Relaxed structures from a DFT study of the gas-phase protolysis AlCl3 + HI → AlCl2I + HCl

They can include metastable forms and fragments. Learned potentials proposed many of the starting structures.

A free molecule (1 H and 1 I atoms, singlet), relaxed in ωB97X-D3(BJ):
2
pbc="F F F"
I 0.108 -0.722 0.335
H -0.108 0.722 -0.335

The reactants' complex (1 Al, 3 Cl, 1 H and 1 I atoms, singlet), relaxed in ωB97X-D3(BJ):
6
pbc="F F F"
Al 0.26 0.781 -0.174
Cl 1.029 1.744 1.521
Cl -1.65 1.308 -0.839
Cl 1.605 0.088 -1.616
I -0.306 -1.567 1.182
H -0.936 -2.353 -0.075
